Relaxed structures from a DFT study of these cases:
- tetrakis(dimethylamido)hafnium adsorbed on a full inhibitor layer of butyl(dimethylamino)dimethylsilane (bound by SiMe2(nBu)(NMe2) → SiC8H20N* + ½ H2; 1.3 per nm²) on bare Cu(111)
- the reaction Hf(NMe2)4 → Hf(NMe2)3* + NMe2* (Hf(NMe2)4 = tetrakis(dimethylamido)hafnium) at a full inhibitor layer of butyl(dimethylamino)dimethylsilane (bound by SiMe2(nBu)(NMe2) → SiC8H20N* + ½ H2; 1.3 per nm²) on bare Cu(111)
- the reaction Hf(NMe2)4 → C8H23HfN4* + H* (by C-H scission; Hf(NMe2)4 = tetrakis(dimethylamido)hafnium) at a full inhibitor layer of butyl(dimethylamino)dimethylsilane (bound by SiMe2(nBu)(NMe2) → SiC8H20N* + ½ H2; 1.3 per nm²) on bare Cu(111)
- the reaction [C8H20NSi]* + Hf(NMe2)4 → NMe2* + [C8H20NSi]Hf(NMe2)3* (Hf(NMe2)4 = tetrakis(dimethylamido)hafnium) at a full inhibitor layer of butyl(dimethylamino)dimethylsilane (bound by SiMe2(nBu)(NMe2) → SiC8H20N* + ½ H2; 1.3 per nm²) on bare Cu(111)
- tetrakis(dimethylamido)hafnium adsorbed on a full inhibitor layer of butyl(dimethylamino)dimethylsilane (bound by SiMe2(nBu)(NMe2) → SiC8H20N* + ½ H2; 1.3 per nm²), less one molecule per cell, on bare Cu(111)
- the reaction Hf(NMe2)4 → C8H23HfN4* + H* (by C-H scission; Hf(NMe2)4 = tetrakis(dimethylamido)hafnium) at a full inhibitor layer of butyl(dimethylamino)dimethylsilane (bound by SiMe2(nBu)(NMe2) → SiC8H20N* + ½ H2; 1.3 per nm²), less one molecule per cell, on bare Cu(111)

They can include metastable forms and reference structures, such as a clean host or a free molecule. Learned potentials proposed many of the starting structures, and made any amorphous part.

A slab (C16Cu108H44HfN5Si), relaxed in r2SCAN+rVV10 with the first 54 atoms held:
175
Lattice="13.0813 0 0 -6.5407 11.3288 0 0 0 27.5" pbc="T T F"
Cu 2.907 0 6
Cu 7.267 0 6
Cu 11.628 0 6
Cu 0.727 1.259 6
Cu 5.087 1.259 6
Cu 9.448 1.259 6
Cu -1.454 2.518 6
Cu 2.907 2.518 6
Cu 7.267 2.518 6
Cu 0.727 3.776 6
Cu 5.087 3.776 6
Cu 9.448 3.776 6
Cu -1.454 5.035 6
Cu 2.907 5.035 6
Cu 7.267 5.035 6
Cu -3.634 6.294 6
Cu 0.727 6.294 6
Cu 5.087 6.294 6
Cu -1.454 7.553 6
Cu 2.907 7.553 6
Cu 7.267 7.553 6
Cu -3.634 8.811 6
Cu 0.727 8.811 6
Cu 5.087 8.811 6
Cu -5.814 10.07 6
Cu -1.453 10.07 6
Cu 2.907 10.07 6
Cu 1.454 0 8.055
Cu 5.814 0 8.055
Cu 10.174 0 8.055
Cu -0.727 1.259 8.055
Cu 3.634 1.259 8.055
Cu 7.994 1.259 8.055
Cu 1.454 2.518 8.055
Cu 5.814 2.518 8.055
Cu 10.174 2.518 8.055
Cu -0.727 3.776 8.055
Cu 3.634 3.776 8.055
Cu 7.994 3.776 8.055
Cu -2.907 5.035 8.055
Cu 1.454 5.035 8.055
Cu 5.814 5.035 8.055
Cu -0.727 6.294 8.055
Cu 3.634 6.294 8.055
Cu 7.994 6.294 8.055
Cu -2.907 7.553 8.055
Cu 1.454 7.553 8.055
Cu 5.814 7.553 8.055
Cu -5.087 8.811 8.055
Cu -0.727 8.811 8.055
Cu 3.634 8.811 8.055
Cu -2.907 10.07 8.055
Cu 1.454 10.07 8.055
Cu 5.814 10.07 8.055
Cu 4.361 0.013 10.142
Cu 2.177 1.249 10.094
Cu 6.508 1.241 10.128
Cu 10.898 1.245 10.083
Cu -0.005 2.509 10.087
Cu 4.365 2.485 10.149
Cu 8.719 2.506 10.072
Cu -2.171 3.783 10.115
Cu 2.174 3.761 10.096
Cu 6.526 3.765 10.087
Cu -0.02 5.025 10.099
Cu 4.354 5.02 10.091
Cu 8.725 5.044 10.132
Cu 2.164 6.275 10.103
Cu 6.53 6.287 10.084
Cu -0.011 7.529 10.085
Cu 4.351 7.54 10.095
Cu 8.727 7.517 10.137
Cu -2.194 8.795 10.077
Cu 2.177 8.796 10.09
Cu 6.537 8.8 10.087
Cu -0.012 10.05 10.077
Cu -4.366 10.069 10.09
Cu 4.357 10.054 10.094
Cu 2.176 11.31 10.077
Cu 6.535 11.315 10.091
Cu -2.204 6.26 10.164
Cu 0.71 1.234 12.116
Cu 9.445 1.22 12.099
Cu 7.278 2.516 12.066
Cu 11.615 2.468 12.105
Cu 0.728 3.739 12.11
Cu 9.438 3.749 12.095
Cu 2.897 5.017 12.117
Cu 7.229 5.024 12.101
Cu 0.717 6.287 12.134
Cu 5.072 6.283 12.132
Cu 2.898 7.534 12.137
Cu 7.231 7.548 12.115
Cu -1.453 7.573 12.091
Cu -3.65 8.829 12.098
Cu 0.731 8.788 12.121
Cu 5.072 8.791 12.141
Cu -1.462 10.048 12.097
Cu 2.906 10.039 12.132
Cu 7.25 10.05 12.128
Cu 0.742 11.281 12.074
Cu 5.079 11.297 12.131
Cu 2.891 0.003 12.154
Cu 2.896 2.497 12.159
Cu 5.056 3.773 12.153
Cu -1.428 5.004 12.261
Cu 5.085 1.247 12.434
Cu 9.423 6.286 12.361
H 7.563 1.891 14.132
C -0.9 5.134 14.187
H 9.158 3.383 14.344
H -0.265 5.993 14.445
H -3.693 8.51 14.445
H 0.094 1.173 14.5
H 6.405 3.165 14.545
H -0.341 4.24 14.486
H 0.378 10.87 14.485
N 5.602 1.209 14.566
H 2.81 5.829 14.592
N -3.577 6.407 14.586
H 9.298 0.823 14.72
H 11.312 2.221 14.654
H 1.803 4.389 14.672
H 7.502 7.06 14.729
H -2.052 7.881 14.662
H -1.325 10.47 14.711
C 6.705 2.139 14.784
H 7.706 5.308 14.784
H -5.05 10.392 14.756
C -3.097 7.749 14.961
C -0.55 11.191 14.986
C 8.137 6.255 15.114
H 4.911 10.967 15.06
N 2.059 1.038 15.243
Hf 3.793 2.083 15.24
H 0.719 2.651 15.246
C 2.578 4.941 15.21
Si -2.434 5.157 15.211
C 0.727 1.56 15.319
C 9.727 3.527 15.278
N 3.746 4.122 15.424
H 5.167 5.683 15.408
C 10.624 2.311 15.507
H -3.432 10.563 15.458
C -4.454 10.947 15.501
C 9.865 0.995 15.646
H 7.088 2.109 15.81
C 4.215 11.116 15.892
H -3.183 7.919 16.044
H 3.623 10.202 15.981
H 8.977 3.598 16.078
C 4.793 4.885 16.07
H -0.387 11.138 16.07
H 2.149 5.307 16.158
H 8.118 6.298 16.214
H 0.238 1.278 16.264
H 5.637 4.249 16.347
H 11.251 2.464 16.395
H 9.125 1.086 16.451
H -4.859 10.716 16.5
H 4.803 11.23 16.807
H 4.427 5.364 16.991
C -2.014 5.612 16.988
H -1.379 6.498 17.052
N 4.173 1.659 17.229
H 6.27 1.457 17.359
H -1.459 4.785 17.442
H 2.106 1.858 17.629
H -2.901 5.783 17.604
C 5.402 1.648 17.988
C 3.064 1.848 18.151
H 5.576 2.6 18.517
H 3.153 2.794 18.708
H 5.382 0.86 18.757
H 3.029 1.039 18.897

A slab (C16Cu108H44HfN5Si), relaxed in r2SCAN+rVV10 with the first 54 atoms held:
175
Lattice="13.0813 0 0 -6.5407 11.3288 0 0 0 27.5" pbc="T T F"
Cu 2.907 0 6
Cu 7.267 0 6
Cu 11.628 0 6
Cu 0.727 1.259 6
Cu 5.087 1.259 6
Cu 9.448 1.259 6
Cu -1.454 2.518 6
Cu 2.907 2.518 6
Cu 7.267 2.518 6
Cu 0.727 3.776 6
Cu 5.087 3.776 6
Cu 9.448 3.776 6
Cu -1.454 5.035 6
Cu 2.907 5.035 6
Cu 7.267 5.035 6
Cu -3.634 6.294 6
Cu 0.727 6.294 6
Cu 5.087 6.294 6
Cu -1.454 7.553 6
Cu 2.907 7.553 6
Cu 7.267 7.553 6
Cu -3.634 8.811 6
Cu 0.727 8.811 6
Cu 5.087 8.811 6
Cu -5.814 10.07 6
Cu -1.453 10.07 6
Cu 2.907 10.07 6
Cu 1.454 0 8.055
Cu 5.814 0 8.055
Cu 10.174 0 8.055
Cu -0.727 1.259 8.055
Cu 3.634 1.259 8.055
Cu 7.994 1.259 8.055
Cu 1.454 2.518 8.055
Cu 5.814 2.518 8.055
Cu 10.174 2.518 8.055
Cu -0.727 3.776 8.055
Cu 3.634 3.776 8.055
Cu 7.994 3.776 8.055
Cu -2.907 5.035 8.055
Cu 1.454 5.035 8.055
Cu 5.814 5.035 8.055
Cu -0.727 6.294 8.055
Cu 3.634 6.294 8.055
Cu 7.994 6.294 8.055
Cu -2.907 7.553 8.055
Cu 1.454 7.553 8.055
Cu 5.814 7.553 8.055
Cu -5.087 8.811 8.055
Cu -0.727 8.811 8.055
Cu 3.634 8.811 8.055
Cu -2.907 10.07 8.055
Cu 1.454 10.07 8.055
Cu 5.814 10.07 8.055
Cu 4.361 0.009 10.128
Cu 6.502 1.242 10.14
Cu 2.173 1.251 10.093
Cu 10.893 1.251 10.087
Cu -0.005 2.509 10.086
Cu 4.36 2.476 10.148
Cu 8.713 2.503 10.079
Cu -2.169 3.793 10.126
Cu 2.18 3.76 10.088
Cu 6.528 3.76 10.083
Cu -0.011 5.026 10.096
Cu 4.354 5.018 10.09
Cu 8.723 5.043 10.126
Cu -2.21 6.28 10.139
Cu 2.161 6.279 10.115
Cu 6.528 6.283 10.084
Cu -0.007 7.534 10.091
Cu 4.355 7.542 10.09
Cu 8.719 7.52 10.13
Cu -2.182 8.781 10.1
Cu 2.183 8.799 10.088
Cu 6.533 8.804 10.083
Cu -4.366 10.064 10.079
Cu -0.007 10.058 10.08
Cu 4.355 10.06 10.097
Cu 2.174 11.316 10.086
Cu 6.534 11.324 10.097
Cu 0.717 1.244 12.14
Cu 9.444 1.235 12.116
Cu 7.268 2.517 12.101
Cu 11.632 2.494 12.11
Cu 0.734 3.729 12.107
Cu 9.433 3.748 12.093
Cu 5.067 3.754 12.126
Cu 2.9 5.002 12.12
Cu 7.218 5.01 12.1
Cu 5.066 6.284 12.123
Cu 2.903 7.537 12.133
Cu -1.45 7.55 12.147
Cu 7.216 7.552 12.11
Cu -3.653 8.819 12.094
Cu 0.752 8.817 12.102
Cu 5.069 8.801 12.139
Cu -1.453 10.037 12.086
Cu 2.911 10.056 12.145
Cu 7.245 10.05 12.111
Cu -3.661 11.321 12.116
Cu 0.74 11.302 12.104
Cu 5.078 11.317 12.138
Cu 2.891 2.491 12.167
Cu -1.441 5.053 12.213
Cu 0.74 6.269 12.155
Cu 9.37 6.282 12.338
Cu 5.069 1.232 12.448
C -0.918 6.202 13.904
H -1.012 7.297 14.091
H 9.976 3.395 14.245
H 0.087 5.972 14.289
N 5.288 1.014 14.511
H 4.816 5.695 14.5
H -0.863 10.247 14.492
H 7.386 0.73 14.62
H 6.867 2.417 14.635
N 9.356 6.313 14.622
H -4.68 8.193 14.647
H -4.697 10.706 14.567
H -1.445 3.235 14.699
H 2.421 5.846 14.699
H -2.917 8.272 14.726
H 0.224 0.015 14.8
H 8.129 4.597 14.773
H 7.266 6.139 14.753
H -2.544 10.681 14.792
C 6.61 1.415 14.995
C -1.51 10.981 15
C 10.682 3.655 15.055
H 5.662 4.284 15.135
Si -2.182 5.517 15.085
C 8.158 5.628 15.13
C -3.791 7.715 15.072
N 3.565 4.164 15.244
H 9.447 1.254 15.251
Hf 3.589 2.122 15.258
H 1.486 4.459 15.268
C 4.788 4.926 15.295
C -5.321 11.271 15.267
C 2.412 5.017 15.428
N 1.784 1.24 15.536
H 11.09 1.031 15.778
H 0.003 2.296 16.001
H 6.643 1.403 16.094
C 10.119 1.426 16.099
H -1.327 10.913 16.081
H 8.121 5.634 16.23
H -3.849 7.783 16.168
H -5.433 10.68 16.192
C 10.245 2.93 16.327
H 4.912 5.445 16.259
H 2.388 5.464 16.435
C 0.949 1.984 16.464
H 9.281 3.321 16.678
H 1.461 2.882 16.827
C -1.74 6.021 16.839
H -1.513 7.087 16.917
H 10.958 3.12 17.139
H 2.989 10.93 17.118
N 4.175 1.853 17.211
H -0.848 5.473 17.156
C 9.627 0.669 17.323
H 0.706 1.377 17.349
H 5.472 3.512 17.32
H 3.035 0.113 17.525
H 8.649 1.038 17.646
H -2.535 5.787 17.553
C 5.053 2.731 17.955
C 3.702 0.785 18.068
H 10.316 0.788 18.163
H 5.898 2.178 18.397
H 4.536 0.184 18.465
H 4.527 3.225 18.787
H 3.154 1.177 18.939

A slab (C8Cu108H20NSi), relaxed in r2SCAN+rVV10 with the first 54 atoms held:
138
Lattice="13.0813 0 0 -6.5407 11.3288 0 0 0 25" pbc="T T F"
Cu 2.907 0 6
Cu 7.267 0 6
Cu 11.628 0 6
Cu 0.727 1.259 6
Cu 5.087 1.259 6
Cu 9.448 1.259 6
Cu -1.454 2.518 6
Cu 2.907 2.518 6
Cu 7.267 2.518 6
Cu 0.727 3.776 6
Cu 5.087 3.776 6
Cu 9.448 3.776 6
Cu -1.454 5.035 6
Cu 2.907 5.035 6
Cu 7.267 5.035 6
Cu -3.634 6.294 6
Cu 0.727 6.294 6
Cu 5.087 6.294 6
Cu -1.454 7.553 6
Cu 2.907 7.553 6
Cu 7.267 7.553 6
Cu -3.634 8.811 6
Cu 0.727 8.811 6
Cu 5.087 8.811 6
Cu -5.814 10.07 6
Cu -1.453 10.07 6
Cu 2.907 10.07 6
Cu 1.454 0 8.056
Cu 5.814 0 8.056
Cu 10.174 0 8.056
Cu -0.727 1.259 8.056
Cu 3.634 1.259 8.056
Cu 7.994 1.259 8.056
Cu 1.454 2.518 8.056
Cu 5.814 2.518 8.056
Cu 10.174 2.518 8.056
Cu -0.727 3.776 8.056
Cu 3.634 3.776 8.056
Cu 7.994 3.776 8.056
Cu -2.907 5.035 8.056
Cu 1.454 5.035 8.056
Cu 5.814 5.035 8.056
Cu -0.727 6.294 8.056
Cu 3.634 6.294 8.056
Cu 7.994 6.294 8.056
Cu -2.907 7.553 8.056
Cu 1.454 7.553 8.056
Cu 5.814 7.553 8.056
Cu -5.087 8.811 8.056
Cu -0.727 8.811 8.056
Cu 3.634 8.811 8.056
Cu -2.907 10.07 8.056
Cu 1.454 10.07 8.056
Cu 5.814 10.07 8.056
Cu 2.174 1.245 10.098
Cu 6.53 1.24 10.097
Cu 10.887 1.247 10.093
Cu -0.006 2.504 10.087
Cu 4.353 2.503 10.098
Cu 8.713 2.503 10.085
Cu -2.17 3.792 10.126
Cu 2.178 3.765 10.09
Cu 6.534 3.758 10.087
Cu -0.012 5.026 10.097
Cu 4.356 5.022 10.093
Cu 8.724 5.045 10.131
Cu -2.21 6.282 10.143
Cu 2.158 6.278 10.119
Cu 6.529 6.282 10.089
Cu -0.008 7.534 10.097
Cu 4.354 7.541 10.093
Cu 8.722 7.521 10.138
Cu -2.178 8.783 10.117
Cu 2.177 8.797 10.092
Cu 6.533 8.804 10.087
Cu -4.371 10.058 10.088
Cu -0.01 10.058 10.092
Cu 4.352 10.058 10.098
Cu -2.192 11.316 10.093
Cu 2.169 11.311 10.097
Cu 6.53 11.319 10.096
Cu 0.718 1.228 12.14
Cu 5.077 1.237 12.148
Cu 9.431 1.23 12.128
Cu 2.902 2.491 12.14
Cu 7.25 2.493 12.129
Cu 11.633 2.489 12.108
Cu 0.742 3.722 12.103
Cu 5.067 3.749 12.135
Cu 9.426 3.736 12.091
Cu 2.905 5.007 12.135
Cu 7.212 5.001 12.104
Cu 5.063 6.276 12.134
Cu 2.899 7.537 12.135
Cu 7.213 7.55 12.108
Cu -3.65 8.818 12.112
Cu 0.742 8.825 12.111
Cu 5.066 8.799 12.138
Cu -1.46 10.066 12.13
Cu 2.901 10.056 12.14
Cu 7.25 10.054 12.13
Cu -3.645 11.314 12.137
Cu 0.714 11.317 12.144
Cu 5.076 11.311 12.138
Cu -1.438 5.051 12.205
Cu 0.74 6.265 12.17
Cu -1.446 7.558 12.16
Cu 9.369 6.272 12.346
C -0.896 6.177 13.897
H -0.982 7.268 14.104
H 10.066 3.334 14.182
H 0.101 5.924 14.294
N 9.349 6.249 14.567
H 8.365 8.119 14.624
H -1.372 3.205 14.727
H 8.154 4.499 14.719
H 7.256 6.022 14.713
H -2.956 8.226 14.72
C 10.729 3.61 15.023
C -3.823 7.645 15.044
Si -2.177 5.475 15.059
C 8.165 5.53 15.076
H 9.367 1.242 15.192
H 11.027 0.975 15.673
C 10.072 1.384 16.023
H -3.892 7.686 16.138
H 8.139 5.532 16.175
C 10.237 2.881 16.274
H 9.279 3.295 16.608
C -1.779 5.991 16.816
H -1.562 7.057 16.897
H 2.948 10.883 17.036
H 10.94 3.039 17.1
C 9.589 0.62 17.246
H -0.892 5.449 17.154
H -2.589 5.752 17.51
H 8.615 0.988 17.577
H 10.287 0.733 18.08

A slab (C16Cu108H44HfN5Si), relaxed in r2SCAN+rVV10 with the first 54 atoms held:
175
Lattice="13.0813 0 0 -6.5407 11.3288 0 0 0 27.5" pbc="T T F"
Cu 2.907 0 6
Cu 7.267 0 6
Cu 11.628 0 6
Cu 0.727 1.259 6
Cu 5.087 1.259 6
Cu 9.448 1.259 6
Cu -1.454 2.518 6
Cu 2.907 2.518 6
Cu 7.267 2.518 6
Cu 0.727 3.776 6
Cu 5.087 3.776 6
Cu 9.448 3.776 6
Cu -1.454 5.035 6
Cu 2.907 5.035 6
Cu 7.267 5.035 6
Cu -3.634 6.294 6
Cu 0.727 6.294 6
Cu 5.087 6.294 6
Cu -1.454 7.553 6
Cu 2.907 7.553 6
Cu 7.267 7.553 6
Cu -3.634 8.811 6
Cu 0.727 8.811 6
Cu 5.087 8.811 6
Cu -5.814 10.07 6
Cu -1.453 10.07 6
Cu 2.907 10.07 6
Cu 1.454 0 8.055
Cu 5.814 0 8.055
Cu 10.174 0 8.055
Cu -0.727 1.259 8.055
Cu 3.634 1.259 8.055
Cu 7.994 1.259 8.055
Cu 1.454 2.518 8.055
Cu 5.814 2.518 8.055
Cu 10.174 2.518 8.055
Cu -0.727 3.776 8.055
Cu 3.634 3.776 8.055
Cu 7.994 3.776 8.055
Cu -2.907 5.035 8.055
Cu 1.454 5.035 8.055
Cu 5.814 5.035 8.055
Cu -0.727 6.294 8.055
Cu 3.634 6.294 8.055
Cu 7.994 6.294 8.055
Cu -2.907 7.553 8.055
Cu 1.454 7.553 8.055
Cu 5.814 7.553 8.055
Cu -5.087 8.811 8.055
Cu -0.727 8.811 8.055
Cu 3.634 8.811 8.055
Cu -2.907 10.07 8.055
Cu 1.454 10.07 8.055
Cu 5.814 10.07 8.055
Cu 6.532 1.244 10.097
Cu 10.89 1.245 10.089
Cu 2.179 1.253 10.108
Cu -0.007 2.499 10.082
Cu 4.357 2.507 10.1
Cu 8.715 2.507 10.084
Cu -2.169 3.794 10.13
Cu 2.174 3.764 10.078
Cu 6.515 3.757 10.109
Cu -0.012 5.029 10.101
Cu 4.36 5.019 10.089
Cu 8.725 5.039 10.128
Cu -2.206 6.279 10.145
Cu 2.166 6.27 10.131
Cu 6.532 6.28 10.087
Cu -0.006 7.537 10.094
Cu 4.354 7.54 10.092
Cu 8.722 7.516 10.136
Cu -2.18 8.785 10.113
Cu 2.179 8.801 10.088
Cu 6.533 8.801 10.091
Cu -4.374 10.056 10.085
Cu -0.009 10.059 10.09
Cu 4.352 10.055 10.1
Cu -2.193 11.317 10.09
Cu 2.172 11.315 10.098
Cu 6.529 11.313 10.093
Cu 0.715 1.223 12.134
Cu 5.091 1.216 12.135
Cu 9.435 1.238 12.131
Cu 7.255 2.499 12.132
Cu 11.62 2.489 12.105
Cu 0.713 3.72 12.086
Cu 9.435 3.74 12.106
Cu 7.22 5.004 12.108
Cu 5.08 6.299 12.121
Cu 2.904 7.542 12.136
Cu -1.447 7.555 12.148
Cu 7.224 7.551 12.117
Cu -3.648 8.816 12.107
Cu 0.747 8.827 12.107
Cu 5.069 8.805 12.147
Cu -1.458 10.058 12.126
Cu 2.904 10.06 12.147
Cu 7.251 10.053 12.134
Cu -3.646 11.311 12.136
Cu 0.725 11.317 12.139
Cu 5.075 11.314 12.137
Cu 2.888 2.472 12.164
Cu 5.08 3.753 12.231
Cu -1.442 5.049 12.237
Cu 2.897 5.018 12.152
Cu 0.74 6.27 12.165
Cu 9.382 6.273 12.33
H 3.577 3.737 13.047
C -0.849 6.175 13.931
H -0.898 7.272 14.108
H 0.154 5.903 14.302
H 10.257 3.273 14.419
H -1.123 9.787 14.539
H -0.354 3.063 14.631
N 9.398 6.276 14.635
H 8.381 8.127 14.643
H -2.944 8.256 14.716
H -3.423 10.799 14.707
H 11.289 1.049 14.843
H 8.225 4.53 14.754
H 4.568 5.248 14.771
H 7.318 6.049 14.774
H 6.978 1.268 14.897
H 0.677 0.77 14.982
H 2.326 3.018 14.976
H 6.042 4.123 14.99
C 4.976 4.292 15.094
Si -2.116 5.545 15.127
C 8.225 5.552 15.137
C -3.797 7.676 15.071
H 8.274 2.418 15.162
C 10.77 3.695 15.296
C -1.006 2.928 15.509
C 7.737 1.587 15.633
H 2.553 4.669 15.578
C -0.972 10.044 15.603
H 8.438 0.748 15.737
C 11.84 1.435 15.712
N 4.247 3.405 15.702
H 0.092 10.25 15.737
C 2.807 3.621 15.759
C -3.192 11.01 15.764
C 0.052 0.657 15.876
H 2.804 0.603 16.02
H 6.413 10.917 16.009
N -1.768 11.183 15.981
H 10.11 3.517 16.154
H 8.193 5.532 16.239
H -3.853 7.752 16.167
H -1.231 9.161 16.202
H -0.454 3.332 16.369
H -3.614 10.207 16.384
H 11.188 1.286 16.582
H 0.621 1.018 16.741
Hf 5.153 1.669 16.705
H 2.422 3.305 16.731
N 7.117 1.957 16.901
C -1.723 6.137 16.874
H -1.507 7.204 16.933
H -0.842 5.606 17.244
H -2.545 5.92 17.564
H 8.575 3.279 17.672
C 8.053 2.347 17.927
H 8.819 1.575 18.078
N 4.244 1.821 18.49
H 5.203 3.696 18.591
H 3.153 0.045 18.672
H 7.533 2.499 18.875
C 3.339 0.967 19.225
C 4.52 3.069 19.179
H 3.604 3.654 19.344
H 2.372 1.463 19.399
H 3.749 0.697 20.208
H 4.992 2.902 20.156

A slab (C16Cu108H44HfN5Si), relaxed in r2SCAN+rVV10 with the first 54 atoms held:
175
Lattice="13.0813 0 0 -6.5407 11.3288 0 0 0 27.5" pbc="T T F"
Cu 2.907 0 6
Cu 7.267 0 6
Cu 11.628 0 6
Cu 0.727 1.259 6
Cu 5.087 1.259 6
Cu 9.448 1.259 6
Cu -1.454 2.518 6
Cu 2.907 2.518 6
Cu 7.267 2.518 6
Cu 0.727 3.776 6
Cu 5.087 3.776 6
Cu 9.448 3.776 6
Cu -1.454 5.035 6
Cu 2.907 5.035 6
Cu 7.267 5.035 6
Cu -3.634 6.294 6
Cu 0.727 6.294 6
Cu 5.087 6.294 6
Cu -1.454 7.553 6
Cu 2.907 7.553 6
Cu 7.267 7.553 6
Cu -3.634 8.811 6
Cu 0.727 8.811 6
Cu 5.087 8.811 6
Cu -5.814 10.07 6
Cu -1.453 10.07 6
Cu 2.907 10.07 6
Cu 1.454 0 8.055
Cu 5.814 0 8.055
Cu 10.174 0 8.055
Cu -0.727 1.259 8.055
Cu 3.634 1.259 8.055
Cu 7.994 1.259 8.055
Cu 1.454 2.518 8.055
Cu 5.814 2.518 8.055
Cu 10.174 2.518 8.055
Cu -0.727 3.776 8.055
Cu 3.634 3.776 8.055
Cu 7.994 3.776 8.055
Cu -2.907 5.035 8.055
Cu 1.454 5.035 8.055
Cu 5.814 5.035 8.055
Cu -0.727 6.294 8.055
Cu 3.634 6.294 8.055
Cu 7.994 6.294 8.055
Cu -2.907 7.553 8.055
Cu 1.454 7.553 8.055
Cu 5.814 7.553 8.055
Cu -5.087 8.811 8.055
Cu -0.727 8.811 8.055
Cu 3.634 8.811 8.055
Cu -2.907 10.07 8.055
Cu 1.454 10.07 8.055
Cu 5.814 10.07 8.055
Cu 6.539 1.245 10.089
Cu 10.892 1.242 10.089
Cu 2.189 1.271 10.129
Cu -0.008 2.506 10.087
Cu 4.352 2.512 10.102
Cu 8.718 2.509 10.084
Cu -2.174 3.785 10.124
Cu 2.174 3.761 10.103
Cu 6.517 3.762 10.113
Cu -0.015 5.027 10.091
Cu 4.359 5.024 10.108
Cu 8.725 5.044 10.133
Cu 2.166 6.257 10.133
Cu 6.528 6.282 10.096
Cu 0 7.532 10.09
Cu 4.355 7.535 10.095
Cu 8.725 7.515 10.133
Cu -2.192 8.8 10.081
Cu 2.175 8.797 10.087
Cu 6.534 8.796 10.088
Cu -4.377 10.063 10.08
Cu -0.005 10.057 10.087
Cu 4.352 10.05 10.095
Cu -2.189 11.316 10.084
Cu 2.173 11.311 10.092
Cu 6.533 11.315 10.09
Cu -2.199 6.267 10.151
Cu 0.714 1.229 12.123
Cu 5.095 1.216 12.102
Cu 9.43 1.228 12.12
Cu 7.263 2.5 12.12
Cu 11.61 2.465 12.105
Cu 0.709 3.735 12.099
Cu 9.429 3.747 12.11
Cu 7.242 5.017 12.119
Cu 2.888 7.538 12.119
Cu 7.241 7.549 12.119
Cu -1.452 7.59 12.077
Cu -3.652 8.829 12.092
Cu 0.729 8.809 12.13
Cu 5.07 8.798 12.137
Cu 2.9 10.047 12.138
Cu -1.451 10.064 12.12
Cu 7.25 10.051 12.129
Cu -3.638 11.312 12.118
Cu 0.728 11.303 12.129
Cu 5.076 11.298 12.13
Cu 2.915 2.499 12.244
Cu 5.087 3.747 12.203
Cu -1.433 5.009 12.233
Cu 2.902 4.998 12.166
Cu 0.704 6.279 12.164
Cu 5.08 6.303 12.174
Cu 9.44 6.297 12.347
H 3.661 3.726 13.269
C -0.687 5.367 14.078
H -0.187 6.324 14.294
H 0.852 1.29 14.361
H 9.428 3.421 14.412
H -0.002 4.584 14.431
H 2.135 6.721 14.392
H 5.818 1.464 14.511
H -1.391 2.426 14.501
H -3.717 8.567 14.496
N -3.426 6.475 14.599
H -2.024 8.072 14.614
H -3.745 11.05 14.561
H 5.725 5.637 14.667
H 9.698 0.928 14.797
C 4.836 6.24 14.819
H 7.627 6.983 14.782
H 4.933 7.325 14.808
H 7.34 2.248 14.904
H 7.956 5.244 14.851
C -3.035 7.848 14.967
Si -2.188 5.291 15.16
N 3.736 5.656 15.194
C 8.32 6.225 15.163
C 1.25 1.767 15.281
C 6.393 1.894 15.34
H 0.923 2.813 15.265
C 10.078 3.611 15.284
N 2.685 1.671 15.363
C 11.073 2.459 15.414
C 2.576 6.503 15.383
H 4.2 0.216 15.521
C 3.114 0.294 15.452
H 11.187 0.313 15.475
Hf 3.75 3.396 15.528
C 10.425 1.091 15.606
H 2.838 7.46 15.842
H 6.627 1.08 16.044
N 5.661 2.965 15.984
H 1.831 5.989 15.99
H 0.757 1.276 16.134
H -3.076 7.998 16.055
H -1.316 2.65 16.245
H 9.412 3.636 16.155
H 8.322 6.279 16.262
H -3.87 11.128 16.33
H 7.359 3.884 16.83
C -1.693 5.767 16.915
H -1.11 6.69 16.944
C 9.747 0.921 16.959
H 2.747 11.263 17.049
H 8.959 1.662 17.11
C 6.377 3.492 17.127
H -1.064 4.974 17.332
N 2.999 3.893 17.377
H 5.822 4.304 17.599
H 3.953 5.769 17.596
H -2.551 5.885 17.583
H 2.018 2.058 17.717
H 10.468 1.033 17.774
H 6.55 2.715 17.886
C 3.312 5.082 18.147
C 2.199 3.01 18.21
H 2.401 5.63 18.434
H 1.226 3.463 18.46
H 3.829 4.819 19.082
H 2.708 2.805 19.163
